Relaxed structures from a DFT study of the aqueous cleavage of the Si-N bond of Si(NHSiH3)F2-NHSiH3 (a cluster model of silicon nitride) by water (helped by H3PO4); 3 further explicit waters

They can include metastable forms and fragments. Learned potentials proposed many of the starting structures.

The reactants' complex (2 F, 19 H, 2 N, 8 O, 1 P and 3 Si atoms, singlet), relaxed in B3LYP-D4 in a continuum of water:
35
pbc="F F F"
F 3.615 -0.6 -0.381
Si 2.267 -1.464 -0.562
F 2.821 -2.967 -0.385
N 1.133 -1.177 0.653
Si 0.689 -2.173 2.023
N 1.676 -1.126 -2.116
Si 0.099 -1.52 -2.796
O 1.769 1.899 -2.158
O -0.449 2.825 -1.224
P -1.073 1.999 -0.048
O -2.53 2.555 -0.001
O -0.422 2.475 1.305
O -0.958 0.522 -0.244
O 1.914 1.449 1.832
O -2.758 -1.087 1.019
O -4.155 1.197 1.447
H 0.373 -0.533 0.353
H 1.928 -2.739 2.606
H -0.215 -3.285 1.642
H 0.007 -1.308 3.012
H 2.409 -1.042 -2.828
H -0.717 -2.142 -1.733
H 0.288 -2.472 -3.917
H -0.563 -0.301 -3.314
H 0.435 2.463 -1.584
H 2.521 2.14 -1.593
H 1.729 0.92 -2.126
H -3.183 2.048 0.609
H 0.485 2.077 1.528
H 2.115 1.413 2.78
H 1.827 0.514 1.55
H -2.075 -0.581 0.515
H -3.148 -1.699 0.377
H -3.745 0.294 1.371
H -4.108 1.426 2.388

The products' complex (2 F, 19 H, 2 N, 8 O, 1 P and 3 Si atoms, singlet), relaxed in B3LYP-D4 in a continuum of water:
35
pbc="F F F"
F 2.435 -2.802 0.813
Si 1.418 -1.746 0.092
F 0.263 -1.994 1.336
N 2.771 -1.567 -1.332
Si 2.968 -2.953 -2.481
N -2.306 1.505 -0.635
Si -3.194 -0.084 -0.758
O 1.624 -0.147 0.411
O -1.443 1.188 4.134
P -0.941 1.129 2.609
O -1.618 -0.19 1.998
O 0.552 0.989 2.548
O -1.59 2.308 1.936
O 0.411 -2.316 -1.091
O 0.405 1.718 -1.327
O 0.183 3.834 0.468
H 2.544 -0.716 -1.863
H 2.742 -4.206 -1.739
H 1.998 -2.762 -3.574
H 4.355 -2.896 -2.994
H -1.329 1.478 -1.033
H -4.236 -0.072 0.284
H -2.207 -1.158 -0.591
H -3.778 -0.088 -2.114
H -0.472 3.362 1.036
H -2.8 2.264 -1.122
H -1.037 0.518 4.71
H -0.975 -0.91 1.797
H 1.206 0.242 1.232
H 3.666 -1.347 -0.877
H 0.876 1.046 -0.789
H -0.471 -2.594 -0.802
H -2.163 1.827 0.358
H -0.288 4.61 0.129
H 0.43 2.531 -0.769

An intermediate (2 F, 19 H, 2 N, 8 O, 1 P and 3 Si atoms, singlet), relaxed in B3LYP-D4 in a continuum of water:
35
pbc="F F F"
F -1.508 0.531 -2.357
Si -0.683 0.218 -0.912
F -2.061 -0.552 -0.255
N -0.169 -1.517 -1.673
Si -1.066 -2.986 -1.125
N 0.943 0.938 -1.736
Si 1.46 2.574 -1.169
O -1.144 2.103 2.367
O 2.231 -1.256 1.677
P 0.92 -0.567 1.809
O 1.085 0.756 2.658
O -0.103 -1.493 2.575
O 0.291 -0.166 0.475
O -1.075 1.767 -0.254
O -2.463 -0.369 2.466
O 2.673 -1.355 -1.031
H -0.249 -1.45 -2.695
H -0.363 -4.14 -1.732
H -0.991 -3.07 0.342
H -2.445 -2.917 -1.639
H 1.722 0.272 -1.586
H 0.521 3.583 -1.687
H 1.586 2.57 0.296
H 2.795 2.794 -1.778
H 0.844 -1.662 -1.497
H -1.254 3.026 2.64
H 0.814 0.966 -2.755
H 0.269 1.351 2.634
H -1.161 2.087 1.366
H -1.735 2.252 -0.768
H 2.653 -1.395 -0.044
H -1.046 -1.116 2.602
H -2.529 -0.438 1.492
H 3.421 -1.9 -1.314
H -2.183 0.561 2.608

An intermediate (2 F, 19 H, 2 N, 8 O, 1 P and 3 Si atoms, singlet), relaxed in B3LYP-D4 in a continuum of water:
35
pbc="F F F"
F 2.076 0.979 0.458
Si 0.962 -0.282 0.349
F 2.166 -1.441 0.426
N 1.145 -0.255 -1.581
Si 2.584 0.572 -2.301
N 0.82 -0.297 2.264
Si -0.088 1.009 3.125
O -0.78 -2.558 3.16
O -2.38 -0.309 -0.388
P -1.795 -1.683 -0.089
O -1.841 -2.571 -1.431
O -2.448 -2.503 0.977
O -0.268 -1.499 0.226
O -0.333 3.012 -1.339
O -0.333 1.022 0.291
O -1.371 0.86 -2.702
H 0.286 0.127 -2.026
H 2.58 0.222 -3.739
H 2.416 2.025 -2.129
H 3.8 0.052 -1.651
H 1.776 -0.339 2.637
H -1.52 0.843 2.825
H 0.445 2.322 2.721
H 0.158 0.782 4.567
H 1.151 -1.24 -1.873
H -1.439 -2.566 2.422
H 0.378 -1.196 2.555
H -1.505 -2.106 -2.217
H -1.289 -2.331 3.952
H 0.518 3.324 -1.683
H -0.7 2.42 -2.037
H -0.2 1.864 -0.263
H -1.254 0.65 0.049
H -1.804 0.672 -3.548
H -1.915 0.422 -2.007

An intermediate (2 F, 19 H, 2 N, 8 O, 1 P and 3 Si atoms, singlet), relaxed in B3LYP-D4 in a continuum of water:
35
pbc="F F F"
F 1.874 0.309 -0.329
Si 0.755 -0.872 -0.083
F 1.943 -2.047 -0.452
N 0.57 -1.472 1.544
Si -0.853 -1.252 2.532
N -0.214 -1.379 -1.437
Si 0.039 -2.836 -2.354
O -0.452 0.978 -3.067
O -0.031 2.546 -0.994
P -0.725 1.928 0.281
O -2.278 2.134 0.137
O -0.265 2.682 1.493
O -0.479 0.417 0.315
O 2.473 0.047 3.003
O 1.971 2.466 2.529
O -3.087 1.075 -2.11
H 1.025 -2.375 1.689
H -2.125 -1.464 1.798
H -0.887 0.085 3.167
H -0.768 -2.272 3.61
H -1.189 -1.08 -1.386
H 0.11 -4.067 -1.526
H 1.27 -2.754 -3.176
H -1.125 -2.969 -3.269
H -0.146 2.017 -1.843
H 0.003 1.073 -3.918
H -0.184 0.104 -2.691
H -2.659 1.712 -0.705
H 2.199 1.456 2.705
H 1.843 -0.513 2.472
H 3.361 -0.203 2.7
H 1.017 2.541 2.061
H 2.636 2.816 1.909
H -2.24 1.011 -2.605
H -3.384 0.157 -2.001

An intermediate (2 F, 19 H, 2 N, 8 O, 1 P and 3 Si atoms, singlet), relaxed in B3LYP-D4 in a continuum of water:
35
pbc="F F F"
F 1.58 -1.668 -1.599
Si 1.037 -1.348 -0.033
F 0.204 -2.757 -0.006
N 0.235 -0.962 1.719
Si 0.318 0.747 2.306
N 2.629 -1.255 0.581
Si 4.099 -1.373 -0.338
O -2.457 -1.848 -1.697
O -1.002 -0.042 -2.763
P -0.11 0.84 -1.835
O -1.072 1.992 -1.336
O 1.108 1.348 -2.502
O 0.159 0.005 -0.531
O -3.286 1.32 0.275
O -2.558 -1.208 0.945
O 0.079 3.943 -0.063
H 0.587 -1.62 2.425
H 0.396 0.694 3.782
H 1.528 1.384 1.753
H -0.911 1.43 1.872
H -2.021 -2.707 -1.811
H 4.191 -0.334 -1.393
H 4.275 -2.699 -0.982
H 5.212 -1.17 0.623
H -0.773 -1.192 1.601
H 0.312 4.673 -0.66
H 2.769 -1.118 1.58
H -2.552 1.58 -0.322
H -1.593 -0.76 -2.318
H -2.879 -0.282 0.783
H -4.075 1.317 -0.288
H -2.503 -1.705 -0.715
H -3.242 -1.634 1.483
H -0.608 2.755 -0.853
H 0.925 3.654 0.316

An intermediate (2 F, 19 H, 2 N, 8 O, 1 P and 3 Si atoms, singlet), relaxed in B3LYP-D4 in a continuum of water:
35
pbc="F F F"
F 0.42 1.361 2.114
Si -0.428 0.343 1.167
F -1.957 -0.022 1.581
N 0.19 -1.112 2.223
Si -0.03 -2.781 1.541
N -1.104 1.881 0.244
Si 0.082 3.093 -0.427
O 2.983 -0.868 2.409
O 2.05 -0.503 -1.878
P 0.566 -0.39 -1.731
O -0.127 0.769 -2.39
O -0.077 -1.775 -2.159
O 0.242 -0.338 -0.15
O 3.586 0.476 0.121
O -2.74 0.89 -2.009
O -2.698 -1.827 -1.856
H -0.222 -1.056 3.164
H -1.306 -2.814 0.806
H 1.128 -3.048 0.671
H -0.057 -3.703 2.695
H -1.756 1.57 -0.501
H -0.46 3.618 -1.692
H 1.396 2.449 -0.576
H 0.143 4.157 0.598
H 1.224 -0.979 2.373
H 3.293 -0.325 3.15
H -1.712 2.376 0.91
H -3.255 1.447 -2.61
H 3.226 -0.357 1.593
H 3.021 0.125 -0.618
H 3.326 1.406 0.205
H -1.807 0.882 -2.355
H -2.898 -0.863 -1.951
H -1.081 -1.822 -2.072
H -3.161 -2.261 -2.588

An intermediate (2 F, 19 H, 2 N, 8 O, 1 P and 3 Si atoms, singlet), relaxed in B3LYP-D4 in a continuum of water:
35
pbc="F F F"
F 0.09 0.804 -3.257
Si 0.019 0.875 -1.632
F 0.651 2.225 -0.974
N 1.753 0.067 -1.537
Si 2.065 -1.441 -2.505
N -1.663 1.829 -1.784
Si -2.184 2.862 -0.371
O -0.725 -0.285 -0.774
O 2.271 -0.634 1.142
P 1.511 -1.92 1.358
O 2.516 -3.144 1.619
O 0.78 -1.951 2.761
O 0.563 -2.253 0.227
O 0.971 1.545 2.319
O -1.185 -0.216 2.978
O -2.9 -0.457 0.889
H 2.439 0.776 -1.826
H 3.014 -2.274 -1.742
H 0.782 -2.124 -2.74
H 2.664 -0.982 -3.775
H -1.623 2.427 -2.621
H -1.573 4.185 -0.59
H -1.701 2.217 0.859
H -3.659 2.93 -0.414
H -0.213 -1.076 -0.386
H -2.39 1.136 -2.004
H 1.497 0.834 1.89
H 3.126 -3.308 0.881
H -2.197 -0.436 0.2
H 1.984 -0.116 -0.528
H 0.008 -1.307 2.849
H 0.155 1.079 2.588
H -1.656 -0.218 3.826
H -3.315 -1.328 0.802
H -1.878 -0.322 2.273

An intermediate (2 F, 19 H, 2 N, 8 O, 1 P and 3 Si atoms, singlet), relaxed in B3LYP-D4 in a continuum of water:
35
pbc="F F F"
F 0.818 -0.922 -3.001
Si -0.033 -1.247 -1.568
F -0.695 -2.589 -2.25
N 1.42 -1.338 -0.664
Si 2.996 -0.889 -1.234
N -1.123 -1.698 0.033
Si -1.246 -3.434 0.512
O -0.958 0.142 -1.706
O -0.152 3.61 -0.439
P -0.539 2.61 0.708
O 0.729 1.686 0.84
O -1.725 1.696 0.222
O -0.93 3.332 1.944
O 0.418 2.343 -2.692
O -1.308 1.367 3.913
O 0.1 -0.344 2.35
H 1.371 -1.484 0.342
H 3.04 0.493 -1.779
H 3.519 -1.807 -2.276
H 3.903 -0.952 -0.059
H -2.071 -1.341 -0.141
H -2.279 -4.063 -0.331
H -1.636 -3.476 1.938
H 0.08 -4.053 0.32
H -0.554 0.831 -2.28
H -1.481 1.051 -0.521
H 0.09 3.177 -1.317
H 1.355 2.09 -2.743
H -2.256 1.178 3.987
H -0.439 0.161 3.015
H 0.235 2.822 -3.517
H -1.247 2.131 3.294
H -0.779 -1.146 0.84
H 0.584 0.864 1.413
H 0.794 -0.803 2.847

An intermediate (2 F, 19 H, 2 N, 8 O, 1 P and 3 Si atoms, singlet), relaxed in B3LYP-D4 in a continuum of water:
35
pbc="F F F"
F 1.455 -0.189 -1.509
Si 0.236 0.874 -1.035
F -0.965 1.84 -0.363
N 1.552 2.15 -0.441
Si 3.301 1.729 -0.596
N -1.069 -0.507 -1.367
Si -2.318 -0.161 -2.629
O -0.653 -2.831 2.533
O 0.357 -0.41 3.188
P 0.111 0.676 2.199
O -1.481 0.911 2.15
O 0.827 1.981 2.291
O 0.442 0.069 0.703
O 0.046 1.587 -2.564
O -2.575 -1.471 0.957
O 1.142 -2.291 0.643
H 1.358 2.351 0.563
H 3.554 0.529 0.221
H 3.615 1.537 -2.023
H 4.054 2.885 -0.058
H -1.555 -0.798 -0.491
H -2.908 1.163 -2.373
H -1.686 -0.269 -3.956
H -3.345 -1.216 -2.473
H 1.361 3.031 -0.935
H -0.657 -3.506 3.228
H -0.555 -1.352 -1.648
H -1.728 1.552 1.457
H 0.767 -0.973 0.671
H 0.634 1.243 -3.249
H -0.332 -1.99 2.949
H -2.014 -2.105 1.451
H -2.439 -0.638 1.445
H 0.952 -2.679 -0.226
H 0.517 -2.722 1.285
